Relaxed surfaces of Hg5Ga2Se8 (P-4)

Miller indices refer to the conventional cell with roughly a = 5.9 Å, c = 11.8 Å. A slab's termination, or an adsorbate's site, needn't be the most stable one. Unless it was free, the lattice is the bulk crystal's, which may come from another functional.

A (001) slab (2 Ga, 5 Hg and 8 Se atoms), relaxed in r2SCAN with the first 5 atoms held:
15
Lattice="5.9279 0 0 0 5.9279 0 0 0 25.9882" pbc="T T F"
Se 4.417 1.16 11.62
Se 1.511 4.768 11.62
Hg 2.964 2.964 12.994
Se 1.16 1.511 14.368
Se 4.768 4.417 14.368
Hg 2.964 2.964 8.342
Se 1.364 1.145 8.605
Se 4.564 4.783 8.605
Ga 2.964 0 10.094
Hg 0 2.964 10.452
Hg 2.964 0 15.539
Ga 0 2.964 15.892
Se 4.32 1.829 17.374
Se 1.608 4.099 17.374
Hg 0 0 17.622

A (001) slab (2 Ga, 5 Hg and 8 Se atoms), relaxed in r2SCAN with the first 7 atoms held:
15
Lattice="5.9279 0 0 0 5.9279 0 0 0 24.6143" pbc="T T F"
Ga 0 2.964 9.98
Se 4.499 1.544 11.355
Se 1.429 4.384 11.355
Hg 0 0 12.994
Hg 2.964 2.964 12.994
Se 1.544 1.429 14.634
Se 4.384 4.499 14.634
Hg 2.964 2.964 8.046
Se 1.058 1.428 8.329
Se 4.87 4.5 8.329
Hg 2.964 0 9.802
Ga 2.964 0 16.037
Hg 0 2.964 16.851
Se 4.242 1.254 17.593
Se 1.686 4.673 17.593

A (102) slab (6 Ga, 15 Hg and 24 Se atoms), relaxed in r2SCAN with the first 15 atoms held:
45
Lattice="5.9279 0 0 0 16.7612 0 0 0 25.3254" pbc="T T F"
Hg 0 16.399 11.26
Se 4.384 2.013 11.466
Hg 0 4.182 11.615
Se 4.499 6.434 11.683
Ga 0 8.409 11.652
Se 4.768 10.523 11.711
Se 4.417 14.355 11.767
Se 1.511 12.713 13.407
Se 1.544 16.602 13.636
Hg 2.964 2.086 13.71
Hg 2.964 10.466 13.71
Ga 2.964 14.62 13.674
Se 1.16 8.467 13.766
Se 1.429 4.249 13.866
Hg 2.964 6.631 14.065
Se 4.08 6.678 7.021
Hg 4.636 4.268 7.339
Se 4.463 10.796 7.293
Se 4.813 14.692 7.37
Se 4.397 1.852 7.591
Hg 5.585 8.564 8.003
Ga 5.66 12.699 8.099
Se 1.483 0.14 9.227
Hg 3.081 14.788 9.288
Se 1.474 4.013 9.399
Hg 2.991 6.133 9.444
Ga 2.935 2.043 9.458
Hg 3.104 10.768 9.669
Se 1.521 8.416 9.763
Se 1.352 12.695 9.787
Hg 0.07 12.277 15.536
Se 4.389 14.594 15.682
Se 4.645 2.179 15.842
Ga 5.926 4.263 15.861
Se 4.799 6.392 15.909
Hg 0.248 16.618 15.94
Se 4.436 10.146 15.971
Ga 2.644 10.402 17.449
Hg 2.577 2.109 17.472
Hg 2.719 6.569 17.478
Hg 2.521 14.501 17.488
Se 1.266 4.313 17.919
Se 1.338 12.289 18.054
Se 1.403 16.712 18.306
Se 1.657 8.612 18.515

A (103) slab (8 Ga, 20 Hg and 32 Se atoms), relaxed in r2SCAN with the first 22 atoms held:
60
Lattice="5.9279 0 0 0 21.3691 0 0 0 26.9812" pbc="T T F"
Se 4.384 9.404 11.428
Hg 2.964 18.356 11.596
Se 1.16 20.216 11.663
Hg 2.964 0.818 12
Hg 0 11.503 12
Se 1.511 3.081 12.143
Se 4.499 13.697 12.508
Ga 2.964 4.898 12.779
Ga 0 15.64 12.865
Se 1.544 6.849 13.13
Se 4.768 17.702 13.338
Hg 2.964 9.036 13.643
Hg 0 2.182 14.048
Se 4.417 0.079 14.144
Se 1.429 11.126 14.221
Se 4.384 4.471 14.715
Hg 2.964 13.423 14.883
Se 1.16 15.283 14.949
Hg 0 6.569 15.287
Hg 2.964 17.254 15.287
Se 1.511 19.517 15.43
Se 4.499 8.764 15.795
Se 1.748 3.768 7.288
Se 1.079 21.028 7.406
Se 4.329 9.932 7.535
Hg 4.226 12.351 7.611
Se 3.774 14.784 7.76
Hg 2.922 19.592 8.054
Hg 3.135 2.136 8.462
Se 1.464 7.91 8.849
Hg 2.579 5.502 8.92
Hg 5.619 15.508 9.212
Se 4.714 18.447 9.268
Ga 2.937 9.707 9.466
Ga 0.066 20.559 9.536
Se 1.399 11.649 9.682
Se 4.808 1.22 10.089
Hg 2.839 13.585 10.506
Se 4.376 5.035 10.819
Hg 5.894 7.137 10.824
Se 1.46 15.931 10.907
Ga 3.036 21.179 16.123
Ga 0.004 10.668 16.171
Se 1.749 1.95 16.265
Se 4.823 12.796 16.586
Hg 3.033 4.097 17.15
Se 4.475 16.522 17.343
Se 1.497 6.253 17.471
Hg 0.038 18.775 17.714
Hg 5.735 1.335 17.784
Se 1.27 10.544 18.222
Hg 2.754 12.923 18.198
Se 4.115 20.835 18.248
Hg 3.033 8.716 18.39
Ga 5.512 5.809 18.822
Ga 2.635 16.669 18.836
Se 4.713 3.632 19.11
Se 1.597 14.696 19.507
Se 1.76 18.627 19.667
Se 4.599 7.569 20.002
